Relaxed structures: Pmmn TaNi3(100) on P6/mmm LaZn5(11-21)

2 cells of TaNi3(100) on 1 of LaZn5(11-21), with [011] along [1-213]; the film is strained by +4.3% and −1.2% in the plane and −1.2% along its normal. The learned potential PET-MAD placed the film on the substrate, for up to three pairs of terminations. DFT then relaxed up to 6 Å on each side of the interface, with the rest of the substrate held and the rest of the film rigid, and the same atoms of each slab alone.

The interface (6 La, 36 Ni, 12 Ta and 30 Zn atoms), relaxed in r2SCAN+rVV10:
84
Lattice="6.8383 0 0 -0.4188 6.8255 0 0 0 38.4" pbc="T T F"
Zn 2.89 3.696 7.003
Zn 1.786 1.58 7.733
La 5.145 1.587 7.674
Zn 0.421 3.9 7.66
Zn 4.94 4.93 7.731
Zn 2.548 6.157 7.658
Zn 0.221 6.219 8.793
Zn 2.808 0.614 9.979
Zn 0.418 1.73 9.966
La 2.544 4.04 10.039
Zn 5.973 3.982 9.978
Zn 4.717 6.297 9.967
Zn 4.915 1.808 11.096
Zn 2.559 1.881 12.227
Zn 0.209 3.019 12.227
Zn 4.699 4.156 12.227
La 0 6.432 12.227
Zn 3.419 6.432 12.227
Zn 2.349 4.222 13.363
La 4.686 2.028 14.439
Zn 1.304 2.036 14.491
Zn -0.01 4.293 14.527
Zn 4.475 5.404 14.494
Zn 2.139 6.575 14.518
Zn -0.246 6.671 15.561
Zn -0.024 2.24 16.675
Zn 4.188 6.723 16.665
Zn 2.342 1.103 16.785
La 2.136 4.426 16.793
Zn 5.443 4.415 16.806
Zn 4.521 2.187 17.923
La 0.006 0.007 18.778
Zn -0.15 3.493 18.999
Zn 2.995 6.794 18.994
Zn 2.243 2.36 19.202
Zn 4.17 4.389 19.27
Ta 4.99 1.773 21.023
Ta 1.448 5.103 21.027
Ni 2.441 0.805 21.124
Ni 0.663 2.5 21.122
Ni 5.761 4.322 21.147
Ni 3.94 6.009 21.139
Ni 3.152 3.366 21.235
Ni 6.368 6.792 21.304
Ni 5.307 0.242 23.188
Ta 0.99 1.077 23.24
Ni 3.508 1.923 23.156
Ni 6.074 2.845 23.152
Ni 1.685 3.645 23.164
Ta 4.199 4.478 23.22
Ni -0.106 5.339 23.195
Ni 2.446 6.249 23.159
Ni 3.114 3.333 25.25
Ni 2.544 0.873 25.254
Ta 5.066 1.776 25.251
Ni 0.694 2.611 25.256
Ni 5.745 4.282 25.254
Ta 1.438 5.186 25.254
Ni 3.901 6.014 25.252
Ni 6.322 6.744 25.258
Ni 5.327 0.216 27.326
Ta 0.967 1.05 27.315
Ni 3.497 1.939 27.327
Ni 6.113 2.888 27.324
Ni 1.699 3.628 27.326
Ta 4.177 4.463 27.315
Ni -0.132 5.352 27.327
Ni 2.484 6.301 27.324
Ni 2.51 0.867 29.388
Ta 5.05 1.759 29.415
Ni 0.688 2.578 29.388
Ni 3.132 3.355 29.386
Ni 5.72 4.28 29.388
Ta 1.421 5.171 29.415
Ni 3.898 5.991 29.388
Ni 6.342 6.767 29.386
Ni 5.303 0.256 31.422
Ta 0.967 1.048 31.356
Ni 3.533 1.921 31.423
Ni 6.067 2.837 31.444
Ni 1.674 3.669 31.422
Ta 4.177 4.461 31.356
Ni -0.095 5.334 31.423
Ni 2.438 6.249 31.444

The strained slab of Pmmn TaNi3(100) alone (36 Ni and 12 Ta atoms), relaxed in r2SCAN+rVV10:
48
Lattice="6.8383 0 0 -0.4188 6.8255 0 0 0 24" pbc="T T F"
Ni 3.168 3.391 6.832
Ni 6.377 6.804 6.832
Ni 2.465 0.891 6.874
Ta 5.064 1.772 6.935
Ni 0.715 2.536 6.874
Ni 5.675 4.304 6.874
Ta 1.435 5.185 6.935
Ni 3.925 5.949 6.874
Ni 5.342 0.243 8.896
Ta 0.97 1.054 8.881
Ni 3.521 1.956 8.896
Ni 6.111 2.885 8.9
Ni 1.714 3.656 8.896
Ta 4.179 4.467 8.881
Ni -0.108 5.369 8.896
Ni 2.482 6.298 8.9
Ni 2.535 0.886 10.96
Ta 5.065 1.773 10.968
Ni 0.705 2.607 10.961
Ni 3.124 3.345 10.964
Ni 5.745 4.298 10.96
Ta 1.436 5.186 10.968
Ni 3.915 6.019 10.961
Ni 6.333 6.758 10.964
Ni 5.333 0.223 13.035
Ta 0.972 1.057 13.024
Ni 3.502 1.946 13.035
Ni 6.118 2.896 13.032
Ni 1.704 3.636 13.035
Ta 4.182 4.47 13.024
Ni -0.126 5.359 13.035
Ni 2.49 6.308 13.032
Ni 2.516 0.874 15.097
Ta 5.055 1.766 15.123
Ni 0.693 2.585 15.097
Ni 3.137 3.362 15.095
Ni 5.725 4.287 15.097
Ta 1.426 5.179 15.123
Ni 3.903 5.998 15.097
Ni 6.347 6.775 15.095
Ni 5.308 0.263 17.131
Ta 0.973 1.056 17.065
Ni 3.538 1.928 17.132
Ni 1.68 3.676 17.131
Ta 4.182 4.468 17.065
Ni -0.09 5.341 17.132
Ni 6.072 2.844 17.152
Ni 2.443 6.256 17.152

The interface (6 La, 36 Ni, 12 Ta and 30 Zn atoms), relaxed in r2SCAN+rVV10:
84
Lattice="6.8383 0 0 -0.4188 6.8255 0 0 0 38.4" pbc="T T F"
Zn 3.077 1.483 7.144
Zn 5.119 3.65 7.139
La 0.441 6.009 7.244
Zn 0.629 2.509 7.308
Zn 3.943 6.038 7.309
Zn 2.797 3.796 8.277
Zn 1.721 1.544 9.488
La 5.131 1.602 9.456
Zn 0.475 3.886 9.532
Zn 4.979 5.005 9.488
Zn 2.562 6.107 9.53
Zn 0.218 6.223 10.63
Zn 0.425 1.75 11.736
Zn 4.696 6.288 11.739
Zn 2.782 0.602 11.752
La 2.597 3.989 11.753
Zn 5.984 4.008 11.752
Zn 4.908 1.816 12.854
Zn 2.559 1.881 13.99
Zn 0.209 3.019 13.99
Zn 4.699 4.156 13.99
La 0 6.432 13.99
Zn 3.419 6.432 13.99
Zn 2.353 4.221 15.138
La 4.726 1.958 16.199
Zn -0.017 4.306 16.246
Zn 2.121 6.59 16.219
Zn 1.266 2.052 16.3
Zn 4.477 5.485 16.296
Zn -0.23 6.697 17.281
Zn 2.238 0.98 18.549
La 2.149 4.497 18.523
Zn 5.479 4.464 18.485
Zn -0.009 2.094 18.803
Zn 4.669 6.815 18.901
Zn 4.301 2.34 19.108
Ni 0.268 6.513 20.75
Ni 1.4 2.202 20.875
Ni 4.53 5.515 20.903
Ni 5.72 1.391 20.969
Ta 6.463 3.972 21.042
Ta 3.254 0.545 21.066
Ni 2.087 4.815 21.128
Ni 3.861 3.189 21.171
Ni 1.679 0.724 22.998
Ni -0.099 2.428 23.018
Ta 5.59 6.679 22.984
Ni 4.321 1.684 23.074
Ta 2.34 3.226 23.096
Ni 4.941 4.188 23.081
Ni 0.646 5.102 23.059
Ni 3.141 5.856 23.069
Ta 3.257 0.577 25.119
Ni 5.736 1.393 25.107
Ni 1.303 2.124 25.124
Ni 3.944 3.101 25.122
Ta 6.479 3.98 25.131
Ni 2.113 4.825 25.116
Ni 4.553 5.581 25.117
Ni 0.305 6.505 25.103
Ni 1.699 0.745 27.191
Ni 4.315 1.694 27.188
Ni -0.099 2.434 27.19
Ta 2.379 3.269 27.179
Ni 4.909 4.158 27.191
Ni 0.687 5.107 27.188
Ni 3.111 5.847 27.19
Ta 5.589 6.682 27.179
Ta 3.252 0.565 29.279
Ni 5.729 1.384 29.252
Ni 1.334 2.161 29.25
Ni 3.923 3.086 29.252
Ta 6.462 3.978 29.279
Ni 2.1 4.797 29.252
Ni 4.544 5.573 29.25
Ni 0.294 6.498 29.252
Ta 2.379 3.267 31.22
Ta 5.589 6.68 31.22
Ni 1.735 0.727 31.287
Ni 4.269 1.642 31.308
Ni -0.123 2.474 31.286
Ni 4.945 4.14 31.287
Ni 0.641 5.055 31.308
Ni 3.087 5.887 31.286
